Relaxed crystal structures

Ra2SrMoO6 (C2/m), relaxed in r2SCAN:
{"group": "I2/m", "cell": {"a": 6.168, "b": 6.115, "c": 8.654, "beta": 89.76}, "sites": [["Mo", "2a", 0, 0, 0], ["Sr", "2c", 0, 0, 0.5], ["Ra", "4i", 0.5017, 0, 0.2509], ["O", "4i", 0.0431, 0, 0.2204], ["O", "8j", 0.2192, 0.2227, 0.9773]]}

Ra2SrMoO6 (Fm-3m), relaxed in r2SCAN:
{"group": "Fm-3m", "cell": {"a": 8.678}, "sites": [["Mo", "4a", 0, 0, 0], ["Sr", "4b", 0.5, 0.5, 0.5], ["Ra", "8c", 0.25, 0.25, 0.25], ["O", "24e", 0.2218, 0, 0]]}

SrMoO4 (F-43m), relaxed in r2SCAN:
{"group": "F-43m", "cell": {"a": 9.569}, "sites": [["Sr", "4a", 0, 0, 0], ["Mo", "4c", 0.25, 0.25, 0.25], ["O", "16e", 0.1435, 0.1435, 0.1435]]}

Ra2SrMoO6 (P21), relaxed in r2SCAN:
{"group": "P2_1", "cell": {"a": 6.035, "b": 6.443, "c": 8.767, "beta": 89.8}, "sites": [["Mo", "2a", 0.7675, 0, 0.7632], ["Ra", "2a", 0.7474, -0.0145, 0.2337], ["Sr", "2a", 0.2647, 0.9445, 0.9844], ["Ra", "2a", 0.2407, 0.035, 0.5045], ["O", "2a", 0.8865, 0.084, 0.9597], ["O", "2a", 0.68, 0.9499, 0.5554], ["O", "2a", 0.5066, 0.1588, 0.8092], ["O", "2a", 0.0371, 0.8433, 0.7342], ["O", "2a", 0.9182, 0.2482, 0.6831], ["O", "2a", 0.6161, 0.7565, 0.8383]]}
